Sb5Te2 (I4/mmm)

Sb5Te2 was built from Ta5Te2 (I4/mmm; itself a constructed crystal) by replacing Ta by Sb.

How was it computed?
r2SCAN+D3(BJ): meta-GGA DFT (VASP), gave the structure
rev-vdW-DF2: plane-wave DFT (VASP), relaxed for itself

Computing times, on virtual CPUs of a shared Intel Xeon server
Method | k-points | One run
r2SCAN+D3(BJ) (VASP) | 12×12×12 | 4.8 min on 4 CPUs
rev-vdW-DF2 (VASP) | 12×12×12 | 1.9 min on 6 CPUs
r2SCAN+rVV10 (VASP) | 12×12×12 | 21 min on 1 CPU
OFR2 (VASP) | 12×12×12 | 7 min on 1 CPU
One run is the wall time to compute the 7-atom cell from scratch, at fixed geometry with those k-points, plus any analysis of its bands, orbitals and charges, which differs between methods.

A machine-learned potential finds that this structure, once disturbed, distorts and gains at least 86 meV per atom. The density of states is a broadened average over interpolated bands, and can be 20% or more from the value at the Fermi level itself.

Where are the atoms?
Tetragonal, I4/mmm (No. 139), with a = 3.906 Å, c = 28.404 Å
Te 4e (0, 0, 0.3081)
Sb 2a (0, 0, 0), 4e (0, 0, 0.1489), 4e (0, 0, 0.4475)

What is known of its stability?
In r2SCAN+D3(BJ) it is unstable against its elements.

What does the calculation predict?
Property | r2SCAN+D3(BJ) | rev-vdW-DF2
Formation energy (eV/atom) | 0.219 | 0.173
Volume per atom (Å³) | 30.96 | 30.21
Density of states at E_F (states/eV per atom) | 0.41 | 0.55

It has no band gap in r2SCAN+D3(BJ), and the states at the Fermi level are mainly Sb p. Local-orbital LDA in the program SIESTA disagrees on the volume per atom, giving 26.89 Å³.